Relaxed structures from a DFT study of these cases:
- HfI4 adsorbed on a full inhibitor layer of pyridine (bound by pyridine → C5H4N* + ½ H2; 4.7 per nm²) on bare Cu(111)
- the reaction HfI4 → HfI3* + I* at a full inhibitor layer of pyridine (bound by pyridine → C5H4N* + ½ H2; 4.7 per nm²) on bare Cu(111)
- the reaction [C5H4N]* + HfI4 → I* + [C5H4N]HfI3* at a full inhibitor layer of pyridine (bound by pyridine → C5H4N* + ½ H2; 4.7 per nm²) on bare Cu(111)
- HfI4 adsorbed on a full inhibitor layer of pyridine (bound by pyridine → C5H4N* + ½ H2; 4.7 per nm²), less one molecule per cell, on bare Cu(111)
- the reaction [C5H4N]* + HfI4 → I* + [C5H4N]HfI3* at a full inhibitor layer of pyridine (bound by pyridine → C5H4N* + ½ H2; 4.7 per nm²), less one molecule per cell, on bare Cu(111)

They can include metastable forms and reference structures, such as a clean host or a free molecule. Learned potentials proposed many of the starting structures, and made any amorphous part.

A slab (C30Cu108H24HfI4N6), relaxed in r2SCAN+rVV10 with the first 54 atoms held:
173
Lattice="13.0813 0 0 -6.5407 11.3288 0 0 0 27.5" pbc="T T F"
Cu 2.907 0 6
Cu 7.267 0 6
Cu 11.628 0 6
Cu 0.727 1.259 6
Cu 5.087 1.259 6
Cu 9.448 1.259 6
Cu -1.454 2.518 6
Cu 2.907 2.518 6
Cu 7.267 2.518 6
Cu 0.727 3.776 6
Cu 5.087 3.776 6
Cu 9.448 3.776 6
Cu -1.454 5.035 6
Cu 2.907 5.035 6
Cu 7.267 5.035 6
Cu -3.634 6.294 6
Cu 0.727 6.294 6
Cu 5.087 6.294 6
Cu -1.454 7.553 6
Cu 2.907 7.553 6
Cu 7.267 7.553 6
Cu -3.634 8.811 6
Cu 0.727 8.811 6
Cu 5.087 8.811 6
Cu -5.814 10.07 6
Cu -1.453 10.07 6
Cu 2.907 10.07 6
Cu 1.454 0 8.055
Cu 5.814 0 8.055
Cu 10.174 0 8.055
Cu -0.727 1.259 8.055
Cu 3.634 1.259 8.055
Cu 7.994 1.259 8.055
Cu 1.454 2.518 8.055
Cu 5.814 2.518 8.055
Cu 10.174 2.518 8.055
Cu -0.727 3.776 8.055
Cu 3.634 3.776 8.055
Cu 7.994 3.776 8.055
Cu -2.907 5.035 8.055
Cu 1.454 5.035 8.055
Cu 5.814 5.035 8.055
Cu -0.727 6.294 8.055
Cu 3.634 6.294 8.055
Cu 7.994 6.294 8.055
Cu -2.907 7.553 8.055
Cu 1.454 7.553 8.055
Cu 5.814 7.553 8.055
Cu -5.087 8.811 8.055
Cu -0.727 8.811 8.055
Cu 3.634 8.811 8.055
Cu -2.907 10.07 8.055
Cu 1.454 10.07 8.055
Cu 5.814 10.07 8.055
Cu 0.011 0.002 10.086
Cu 8.709 0.001 10.121
Cu 10.88 1.24 10.08
Cu 2.182 1.258 10.065
Cu 6.544 1.253 10.079
Cu 0.007 2.511 10.093
Cu 4.343 2.5 10.147
Cu 8.729 2.5 10.119
Cu 6.53 3.761 10.09
Cu 10.865 3.771 10.095
Cu 0.002 5.004 10.108
Cu 4.351 5.022 10.085
Cu 8.738 5.033 10.132
Cu -2.198 6.291 10.067
Cu 2.185 6.274 10.09
Cu 6.533 6.286 10.115
Cu -0.043 7.536 10.096
Cu 4.372 7.548 10.133
Cu 2.167 8.791 10.059
Cu 6.541 8.787 10.112
Cu -4.383 10.048 10.124
Cu 4.36 10.048 10.077
Cu -0.016 10.066 10.099
Cu -2.163 11.316 10.114
Cu 2.167 3.76 10.152
Cu 8.704 7.543 10.16
Cu -2.195 8.804 10.151
Cu 11.605 2.498 12.047
Cu 2.907 0.016 12.062
Cu 7.281 0.004 12.14
Cu 11.618 0.001 12.065
Cu 0.744 1.234 12.128
Cu 7.288 2.528 12.106
Cu 5.103 3.784 12.13
Cu -1.471 4.995 12.071
Cu 2.87 5.045 12.147
Cu 7.276 5.007 12.096
Cu 0.734 6.29 12.099
Cu 5.053 6.299 12.145
Cu 2.89 7.564 12.118
Cu 0.733 8.763 12.075
Cu 2.875 10.016 12.092
Cu 9.477 1.149 12.204
Cu 5.146 1.29 12.171
Cu 2.921 2.469 12.205
Cu 0.639 3.819 12.236
Cu 9.419 3.787 12.25
Cu -3.582 6.279 12.213
Cu -1.436 7.45 12.194
Cu 7.245 7.454 12.21
Cu -3.706 8.908 12.191
Cu 5.048 8.869 12.201
Cu -1.44 9.992 12.191
Cu 7.199 10.098 12.169
C 5.843 0.636 13.879
C 1.915 2.089 13.868
C -2.625 7.168 13.855
C 6.434 9.394 13.856
N 0.796 2.866 13.998
C 9.218 3.064 14.046
N 6.74 8.073 14.047
N -3.301 8.348 14.044
N -0.892 10.614 14.014
N 9.499 1.729 14.095
I 4.329 4.955 14.393
H 0.4 6.903 14.677
H 1.892 8.876 14.678
H 5.913 11.233 14.843
H 3.277 0.8 14.921
H 6.331 2.446 14.936
H -1.701 5.517 14.864
C 2.372 1.393 15.003
C 6.193 1.374 15.022
C -2.225 6.458 15
C 6.141 10.182 14.986
C 0.096 2.898 15.144
H -0.822 3.481 15.127
H 9.873 0.017 15.174
H 8.754 4.783 15.246
H -0.84 8.924 15.189
C -0.707 9.999 15.188
C 9.663 1.081 15.253
C 9.029 3.735 15.264
H 6.963 6.468 15.325
C 6.732 7.527 15.268
C -3.565 8.82 15.261
H -4.108 9.759 15.302
C 1.176 6.993 15.431
C 2.028 8.105 15.434
C 6.337 0.745 16.25
C 1.698 1.487 16.209
C 0.517 2.228 16.277
C -2.505 6.936 16.274
C 6.182 9.63 16.258
C -0.367 10.694 16.336
H 0.732 5.121 16.447
C 1.349 6.008 16.377
C -3.185 8.14 16.412
C 3.048 8.205 16.363
C 6.466 8.275 16.403
H 3.717 9.055 16.36
C 9.569 1.729 16.471
C 9.229 3.08 16.471
H 2.073 0.98 17.091
H 6.588 1.325 17.13
H 5.986 10.242 17.135
H -0.056 2.297 17.193
H -2.198 6.376 17.151
N 2.354 6.132 17.256
C 3.211 7.168 17.282
H -0.237 10.162 17.27
H 9.726 1.183 17.393
H 9.114 3.614 17.408
H 6.489 7.801 17.376
H -3.422 8.55 17.385
I 6.075 4.646 18.154
Hf 3.696 5.749 18.836
I 2.039 3.751 19.731
I 3.997 7.488 20.88
